Relaxed crystal structures

NiPt4Cu (P3m1), relaxed in r2SCAN:
{"group": "P3m1", "cell": {"a": 2.733, "c": 13.123}, "sites": [["Ni", "1a", 0, 0, 0], ["Pt", "1b", "1/3", "2/3", 0.1587], ["Cu", "1c", "2/3", "1/3", 0.3215], ["Pt", "1a", 0, 0, 0.4809], ["Pt", "1b", "1/3", "2/3", 0.6627], ["Pt", "1c", "2/3", "1/3", 0.8446]]}

NiPt2Te3 (C2/m), relaxed in r2SCAN:
{"group": "C2/m", "cell": {"a": 6.877, "b": 11.835, "c": 7.369, "beta": 108.56}, "sites": [["Ni", "4i", 0.8613, 0, 0.1021], ["Pt", "8j", 0.875, 0.3322, 0.1172], ["Te", "4i", 0.2377, 0, 0.2692], ["Te", "8j", 0.2708, 0.3418, 0.2838]]}

NiPt2Te3 (C2/m), relaxed in r2SCAN:
{"group": "C2/m", "cell": {"a": 6.812, "b": 11.763, "c": 7.146, "beta": 108.52}, "sites": [["Ni", "4i", 0.8649, 0, 0.0933], ["Pt", "8j", 0.8664, 0.3357, 0.1062], ["Te", "4i", 0.6111, 0, 0.2807], ["Te", "8j", 0.5831, 0.3419, 0.2788]]}

NiRuPt4 (P3m1), relaxed in r2SCAN:
{"group": "P3m1", "cell": {"a": 2.74, "c": 13.302}, "sites": [["Ni", "1a", 0, 0, 0], ["Pt", "1b", "1/3", "2/3", 0.1586], ["Ru", "1c", "2/3", "1/3", 0.327], ["Pt", "1a", 0, 0, 0.4898], ["Pt", "1b", "1/3", "2/3", 0.6669], ["Pt", "1c", "2/3", "1/3", 0.8466]]}

CoNiPt4 (P3m1), relaxed in r2SCAN:
{"group": "P3m1", "cell": {"a": 2.72, "c": 13.195}, "sites": [["Ni", "1a", 0, 0, 0], ["Pt", "1b", "1/3", "2/3", 0.1615], ["Co", "1c", "2/3", "1/3", 0.3225], ["Pt", "1a", 0, 0, 0.4786], ["Pt", "1b", "1/3", "2/3", 0.6619], ["Pt", "1c", "2/3", "1/3", 0.845]]}

Ni3Pt13Cu2 (P31m), relaxed in r2SCAN:
{"group": "P31m", "cell": {"a": 4.735, "c": 13.286}, "sites": [["Ni", "3c", 0.3353, 0, 0], ["Pt", "3c", 0.6666, 0, 0.156], ["Pt", "1a", 0, 0, 0.3238], ["Cu", "2b", "1/3", "2/3", 0.3235], ["Pt", "3c", 0.3357, 0, 0.4882], ["Pt", "3c", 0.6657, 0, 0.6666], ["Pt", "1a", 0, 0, 0.8462], ["Pt", "2b", "1/3", "2/3", 0.8463]]}

Ni3Pt13Cu2 (Cmmm), relaxed in r2SCAN:
{"group": "Cmmm", "cell": {"a": 11.633, "b": 3.877, "c": 11.327}, "sites": [["Pt", "2a", 0, 0, 0], ["Cu", "4g", 0.3306, 0, 0], ["Pt", "4l", 0, 0.5, 0.1665], ["Pt", "8o", 0.1685, 0, 0.1656], ["Pt", "4k", 0, 0, 0.3466], ["Pt", "8o", 0.3329, 0, 0.3475], ["Ni", "2c", 0.5, 0, 0.5], ["Ni", "4h", 0.1657, 0, 0.5]]}

Ni3Pt13Cu2 (P-31m), relaxed in r2SCAN:
{"group": "P-31m", "cell": {"a": 4.746, "c": 13.259}, "sites": [["Pt", "1a", 0, 0, 0], ["Ni", "2c", "1/3", "2/3", 0], ["Pt", "6k", 0.3373, 0, 0.1619], ["Pt", "6k", 0.6688, 0, 0.343], ["Ni", "1b", 0, 0, 0.5], ["Cu", "2d", "1/3", "2/3", 0.5]]}
